Relaxed structures: Immm Sr2PdO3(001) on P-4m2 Si3Ge(210) [diamond structure (310)]

7 cells of Sr2PdO3(001) on 2 of Si3Ge(210), with [120] along [1-20]; the film is strained by +1.1% and −4.4% in the plane and +0.9% along its normal. The learned potential PET-MAD placed the film on the substrate, for up to three pairs of terminations. DFT then relaxed up to 6 Å on each side of the interface, with the rest of the substrate held and the rest of the film rigid, and the same atoms of each slab alone.

The interface (26 Ge, 12 H, 84 O, 28 Pd, 78 Si and 56 Sr atoms), relaxed in r2SCAN+rVV10:
284
Lattice="0 8.6493 0 -10.9919 0 0 0 0 64" pbc="T T F"
H -8.513 3.709 7.632
H -3.017 3.709 7.632
H -6.966 5.462 8.064
H -1.47 5.462 8.064
H -10.45 6.645 8.518
H -4.954 6.645 8.518
H -9.943 2.549 8.602
H -4.447 2.549 8.602
H -6.067 0.759 8.713
H -0.571 0.759 8.713
Si -7.999 4.6 8.701
Si -2.503 4.6 8.701
H -7.453 8.232 9.403
H -1.957 8.232 9.403
Ge -10.886 1.829 9.556
Ge -5.39 1.829 9.556
Si -9.601 6.06 9.597
Si -4.105 6.06 9.597
Si -6.899 3.449 10.43
Si -1.403 3.449 10.43
Si -8.303 7.753 10.525
Si -2.807 7.753 10.525
Si -9.597 0.883 11.317
Si -4.101 0.883 11.317
Ge -5.496 5.164 11.31
Ge 0 5.164 11.31
Si -8.243 2.6 12.169
Si -2.747 2.6 12.169
Si -6.894 6.901 12.192
Si -1.398 6.901 12.192
Ge -5.507 0.002 13.038
Ge -0.011 0.002 13.038
Si -9.581 4.33 13.043
Si -4.085 4.33 13.043
Si -6.907 1.734 13.905
Si -1.411 1.734 13.905
Si -8.24 6.053 13.918
Si -2.744 6.053 13.918
Ge -5.496 3.46 14.772
Ge 0 3.46 14.772
Si -9.591 7.784 14.772
Si -4.095 7.784 14.772
Si -8.244 0.865 15.637
Si -2.748 0.865 15.637
Si -6.897 5.19 15.637
Si -1.401 5.19 15.637
Si -9.591 2.595 16.502
Si -4.095 2.595 16.502
Ge -5.496 6.919 16.502
Ge 0 6.919 16.502
Si -6.897 0 17.367
Si -1.401 0 17.367
Si -8.244 4.325 17.367
Si -2.748 4.325 17.367
Ge -5.496 1.73 18.232
Ge 0 1.73 18.232
Si -9.591 6.054 18.232
Si -4.095 6.054 18.232
Si -6.897 3.46 19.096
Si -1.401 3.46 19.096
Si -8.244 7.784 19.096
Si -2.748 7.784 19.096
Si -9.591 0.865 19.962
Si -4.095 0.865 19.962
Ge -5.496 5.19 19.962
Ge 0 5.19 19.962
Si -8.244 2.595 20.826
Si -2.748 2.595 20.826
Si -6.897 6.919 20.826
Si -1.401 6.919 20.826
Ge -5.496 0 21.691
Ge 0 0 21.691
Si -9.591 4.325 21.691
Si -4.095 4.325 21.691
Si -6.897 1.73 22.556
Si -1.401 1.73 22.556
Si -8.244 6.054 22.556
Si -2.748 6.054 22.556
Ge -5.496 3.46 23.421
Ge 0 3.46 23.421
Si -9.591 7.784 23.421
Si -4.095 7.784 23.421
Si -8.244 0.865 24.286
Si -2.748 0.865 24.286
Si -6.897 5.19 24.286
Si -1.401 5.19 24.286
Si -9.591 2.595 25.151
Si -4.095 2.595 25.151
Ge -5.496 6.919 25.151
Ge 0 6.919 25.151
Si -2.771 4.339 25.978
Si -8.289 4.353 26.002
Si -1.381 8.642 26.013
Si -6.964 8.612 26.077
Ge -0.003 1.773 26.825
Ge -5.52 1.71 26.866
Si -4.071 6.05 26.887
Si -9.663 6.014 27.006
Si -6.877 3.52 27.68
Si -1.416 3.525 27.686
Si -2.602 7.657 27.774
Si -8.319 7.747 27.879
Si -3.977 0.73 28.487
Si -9.648 0.961 28.622
Ge -5.528 5.27 28.608
Ge -0.059 5.152 28.852
Si -2.706 2.484 29.34
Si -8.149 2.614 29.419
Si -7.08 6.786 29.743
Si -1.654 6.74 29.765
Ge -5.676 0.054 29.953
Si -0.491 1.704 30.099
Si -4.547 3.72 30.141
Si -10.01 3.585 30.491
Si -6.294 2.192 30.894
Ge -0.058 8.232 30.968
O -9.708 3.897 32.069
O -6.69 2.25 32.514
Sr -7.381 5.001 32.877
O -0.463 8.349 32.891
Sr -9.02 0.939 33.009
O -5.096 6.002 33.05
Sr -2.816 7.097 33.039
O -8.278 7.274 33.035
O -3.581 1.014 33.057
Sr -1.358 2.165 33.087
O -1.908 4.665 33.075
Sr -10.638 5.937 33.109
Sr -4.238 3.598 33.217
Sr -5.86 8.378 33.172
O -10.605 1.625 34.791
O -7.477 0.437 34.93
O -5.982 4.157 34.868
O -9.008 5.338 34.88
Pd -6.71 2.294 35.02
Pd -9.783 3.473 35.042
O -1.227 6.583 34.988
Pd -8.271 7.215 35.048
O -4.314 7.799 35.037
Pd -0.386 8.419 35.01
Pd -3.555 1.007 35.08
O -2.753 2.858 35.07
Pd -1.908 4.696 35.087
Pd -5.129 5.959 35.077
Sr -9.044 1.006 36.902
Sr -1.172 2.252 36.931
Sr -4.323 3.495 36.947
Sr -7.473 4.754 36.898
Sr -10.598 5.955 36.922
Sr -2.756 7.184 36.932
Sr -5.903 8.421 36.937
O -3.543 1.01 37.137
O -6.683 2.264 37.057
O -9.813 3.471 37.132
O -1.948 4.725 37.143
O -5.133 5.935 37.13
O -8.261 7.195 37.12
O -0.363 8.455 37.053
O -9.033 1.016 39.411
O -1.182 2.251 39.411
O -4.322 3.487 39.411
O -7.463 4.722 39.411
O -10.604 5.958 39.411
O -2.752 7.194 39.411
O -5.893 8.429 39.411
Sr -3.538 1.016 39.565
Sr -6.678 2.251 39.565
Sr -9.819 3.487 39.565
Sr -1.967 4.723 39.565
Sr -5.108 5.958 39.565
Sr -8.248 7.194 39.565
Sr -0.397 8.43 39.565
O -1.968 0.397 41.467
Pd -9.034 1.015 41.468
O -5.109 1.633 41.467
Pd -1.183 2.251 41.468
O -8.249 2.868 41.467
Pd -4.323 3.486 41.468
O -0.398 4.104 41.467
Pd -7.464 4.722 41.468
O -3.538 5.34 41.467
Pd -10.604 5.958 41.468
O -6.679 6.575 41.467
Pd -2.753 7.193 41.468
O -9.819 7.811 41.467
Pd -5.894 8.429 41.468
Sr -3.538 1.015 43.37
Sr -6.679 2.251 43.37
Sr -9.819 3.487 43.37
Sr -1.968 4.722 43.37
Sr -5.109 5.958 43.37
Sr -8.249 7.194 43.37
Sr -0.398 8.429 43.37
O -9.034 1.015 43.524
O -1.182 2.251 43.524
O -4.323 3.487 43.524
O -7.463 4.722 43.524
O -10.604 5.958 43.524
O -2.752 7.194 43.524
O -5.893 8.429 43.524
O -3.537 1.016 45.859
O -6.678 2.251 45.859
O -9.818 3.487 45.859
O -1.967 4.722 45.859
O -5.108 5.958 45.859
O -8.248 7.194 45.859
O -0.397 8.429 45.859
Sr -9.034 1.016 46.013
Sr -1.182 2.251 46.013
Sr -4.323 3.487 46.013
Sr -7.463 4.723 46.013
Sr -10.604 5.958 46.013
Sr -2.752 7.194 46.013
Sr -5.893 8.43 46.013
O -7.464 0.397 47.915
Pd -3.538 1.015 47.916
O -10.605 1.633 47.915
Pd -6.679 2.251 47.916
O -2.753 2.868 47.915
Pd -9.819 3.486 47.916
O -5.894 4.104 47.915
Pd -1.968 4.722 47.916
O -9.034 5.34 47.915
Pd -5.109 5.958 47.916
O -1.183 6.575 47.915
Pd -8.249 7.193 47.916
O -4.324 7.811 47.915
Pd -0.398 8.429 47.916
Sr -9.034 1.015 49.818
Sr -1.183 2.251 49.818
Sr -4.323 3.487 49.818
Sr -7.464 4.722 49.818
Sr -10.604 5.958 49.818
Sr -2.753 7.194 49.818
Sr -5.894 8.429 49.818
O -3.538 1.015 49.972
O -6.678 2.251 49.972
O -9.819 3.487 49.972
O -1.967 4.722 49.972
O -5.108 5.958 49.972
O -8.248 7.194 49.972
O -0.397 8.429 49.972
O -9.033 1.016 52.285
O -1.182 2.252 52.285
O -4.322 3.487 52.285
O -7.463 4.723 52.285
O -10.604 5.958 52.285
O -2.752 7.194 52.285
O -5.893 8.43 52.285
Sr -3.542 1.016 52.453
Sr -6.683 2.252 52.453
Sr -9.823 3.488 52.453
Sr -1.972 4.723 52.453
Sr -5.112 5.959 52.453
Sr -8.253 7.194 52.453
Sr -0.401 8.43 52.453
Pd -9.033 1.014 54.339
Pd -1.182 2.25 54.339
Pd -4.322 3.486 54.339
Pd -7.463 4.721 54.339
Pd -10.603 5.957 54.339
Pd -2.752 7.192 54.339
Pd -5.892 8.428 54.339
O -1.973 0.4 54.405
O -5.113 1.636 54.405
O -8.254 2.872 54.405
O -0.403 4.107 54.405
O -3.543 5.343 54.405
O -6.684 6.578 54.405
O -9.824 7.814 54.405
Sr -3.542 1.016 56.257
Sr -6.683 2.252 56.257
Sr -9.823 3.487 56.257
Sr -1.972 4.723 56.257
Sr -5.112 5.958 56.257
Sr -8.253 7.194 56.257
Sr -0.402 8.43 56.257
O -9.031 1.016 56.379
O -1.18 2.252 56.379
O -4.321 3.488 56.379
O -7.461 4.723 56.379
O -10.602 5.959 56.379
O -2.75 7.195 56.379
O -5.891 8.43 56.379

The strained slab of Immm Sr2PdO3(001) alone (84 O, 28 Pd and 56 Sr atoms), relaxed in r2SCAN+rVV10:
168
Lattice="0 8.6493 0 -10.9919 0 0 0 0 38.4" pbc="T T F"
O -3.529 1.008 7.503
O -6.671 2.244 7.503
O -9.81 3.479 7.503
O -1.958 4.714 7.503
O -5.1 5.95 7.503
O -8.241 7.186 7.503
O -0.388 8.422 7.503
Sr -9.018 1.006 7.657
Sr -1.167 2.242 7.657
Sr -4.308 3.478 7.657
Sr -7.449 4.713 7.657
Sr -10.589 5.949 7.657
Sr -2.738 7.185 7.656
Sr -5.878 8.42 7.656
O -7.435 0.382 9.508
Pd -3.533 1.01 9.545
O -10.578 1.618 9.509
Pd -6.675 2.246 9.546
O -2.727 2.854 9.509
Pd -9.814 3.481 9.546
O -5.865 4.089 9.509
Pd -1.962 4.716 9.546
O -9.008 5.326 9.508
Pd -5.104 5.952 9.546
O -1.16 6.562 9.508
Pd -8.245 7.188 9.546
O -4.297 7.796 9.508
Pd -0.392 8.423 9.546
Sr -9.019 1.007 11.447
Sr -1.168 2.242 11.447
Sr -4.308 3.478 11.446
Sr -7.449 4.714 11.447
Sr -10.59 5.949 11.447
Sr -2.739 7.185 11.446
Sr -5.879 8.421 11.447
O -3.53 1.008 11.608
O -6.671 2.244 11.608
O -9.811 3.479 11.608
O -1.959 4.715 11.608
O -5.101 5.951 11.608
O -8.241 7.186 11.608
O -0.389 8.421 11.608
O -9.023 1.008 13.921
O -1.172 2.244 13.921
O -4.312 3.479 13.921
O -7.453 4.715 13.921
O -10.594 5.951 13.921
O -2.742 7.186 13.921
O -5.883 8.422 13.921
Sr -3.528 1.008 14.075
Sr -6.668 2.244 14.075
Sr -9.809 3.48 14.075
Sr -1.957 4.715 14.075
Sr -5.098 5.951 14.075
Sr -8.239 7.186 14.075
Sr -0.387 8.422 14.075
O -1.958 0.39 15.976
Pd -9.024 1.008 15.977
O -5.099 1.625 15.976
Pd -1.173 2.243 15.977
O -8.239 2.861 15.976
Pd -4.313 3.479 15.977
O -0.388 4.097 15.976
Pd -7.454 4.715 15.977
O -3.528 5.332 15.976
Pd -10.595 5.95 15.977
O -6.669 6.568 15.976
Pd -2.743 7.186 15.977
O -9.809 7.803 15.976
Pd -5.884 8.421 15.977
Sr -3.528 1.008 17.879
Sr -6.669 2.244 17.879
Sr -9.809 3.479 17.879
Sr -1.958 4.715 17.879
Sr -5.098 5.95 17.879
Sr -8.239 7.186 17.879
Sr -0.388 8.422 17.879
O -9.024 1.008 18.033
O -1.172 2.244 18.033
O -4.313 3.479 18.033
O -7.453 4.715 18.033
O -10.594 5.95 18.033
O -2.742 7.186 18.033
O -5.883 8.422 18.033
O -3.527 1.008 20.369
O -6.668 2.244 20.369
O -9.808 3.479 20.369
O -1.957 4.715 20.369
O -5.098 5.951 20.369
O -8.238 7.186 20.369
O -0.387 8.422 20.369
Sr -9.024 1.008 20.523
Sr -1.172 2.244 20.523
Sr -4.313 3.48 20.523
Sr -7.453 4.715 20.523
Sr -10.594 5.951 20.523
Sr -2.743 7.186 20.523
Sr -5.883 8.422 20.523
O -7.454 0.39 22.424
Pd -3.528 1.008 22.425
O -10.595 1.625 22.424
Pd -6.669 2.243 22.425
O -2.743 2.861 22.424
Pd -9.809 3.479 22.425
O -5.884 4.097 22.424
Pd -1.958 4.715 22.425
O -9.024 5.332 22.424
Pd -5.098 5.95 22.425
O -1.173 6.568 22.424
Pd -8.239 7.186 22.425
O -4.314 7.803 22.424
Pd -0.388 8.421 22.425
Sr -9.024 1.008 24.327
Sr -1.173 2.244 24.327
Sr -4.313 3.479 24.327
Sr -7.454 4.715 24.327
Sr -10.595 5.95 24.327
Sr -2.743 7.186 24.327
Sr -5.884 8.422 24.327
O -3.527 1.008 24.481
O -6.668 2.244 24.481
O -9.809 3.479 24.481
O -1.957 4.715 24.481
O -5.098 5.95 24.481
O -8.238 7.186 24.481
O -0.387 8.422 24.481
O -9.023 1.009 26.795
O -1.172 2.244 26.795
O -4.312 3.48 26.795
O -7.453 4.715 26.795
O -10.594 5.951 26.795
O -2.742 7.187 26.795
O -5.883 8.422 26.795
Sr -3.532 1.009 26.963
Sr -6.672 2.244 26.963
Sr -9.813 3.48 26.963
Sr -1.962 4.716 26.963
Sr -5.102 5.951 26.963
Sr -8.243 7.187 26.963
Sr -0.391 8.422 26.963
Pd -9.023 1.007 28.848
Pd -1.172 2.243 28.848
Pd -4.312 3.478 28.848
Pd -7.453 4.714 28.848
Pd -10.593 5.949 28.848
Pd -2.742 7.185 28.848
Pd -5.883 8.421 28.848
O -1.963 0.393 28.915
O -5.103 1.629 28.915
O -8.244 2.864 28.915
O -0.393 4.1 28.915
O -3.533 5.335 28.915
O -6.674 6.571 28.915
O -9.814 7.807 28.915
Sr -3.532 1.009 30.767
Sr -6.673 2.244 30.767
Sr -9.813 3.48 30.767
Sr -1.962 4.715 30.767
Sr -5.102 5.951 30.767
Sr -8.243 7.187 30.767
Sr -0.392 8.422 30.767
O -9.021 1.009 30.888
O -1.17 2.245 30.888
O -4.311 3.48 30.888
O -7.451 4.716 30.888
O -10.592 5.952 30.888
O -2.74 7.187 30.888
O -5.881 8.423 30.888
